Relaxed crystal structures

YPaC2 (R-3m), relaxed in r2SCAN:
{"group": "R-3m", "cell": {"a": 3.635, "c": 17.529}, "sites": [["Y", "3a", 0, 0, 0], ["Pa", "3b", 0, 0, 0.5], ["C", "6c", 0, 0, 0.2421]]}

KPaAs2 (R-3m), relaxed in r2SCAN:
{"group": "R-3m", "cell": {"a": 4.273, "c": 22.752}, "sites": [["K", "3a", 0, 0, 0], ["Pa", "3b", 0, 0, 0.5], ["As", "6c", 0, 0, 0.2297]]}

GdTaC2 (R-3m), relaxed in r2SCAN:
{"group": "R-3m", "cell": {"a": 3.306, "c": 16.963}, "sites": [["Gd", "3a", 0, 0, 0], ["Ta", "3b", 0, 0, 0.5], ["C", "6c", 0, 0, 0.2378]]}

GdThBi2 (R-3m), relaxed in r2SCAN:
{"group": "R-3m", "cell": {"a": 4.552, "c": 22.28}, "sites": [["Gd", "3a", 0, 0, 0], ["Th", "3b", 0, 0, 0.5], ["Bi", "6c", 0, 0, 0.2521]]}

PaUC2 (R-3m), relaxed in r2SCAN:
{"group": "R-3m", "cell": {"a": 3.561, "c": 17.356}, "sites": [["U", "3a", 0, 0, 0], ["Pa", "3b", 0, 0, 0.5], ["C", "6c", 0, 0, 0.2544]]}
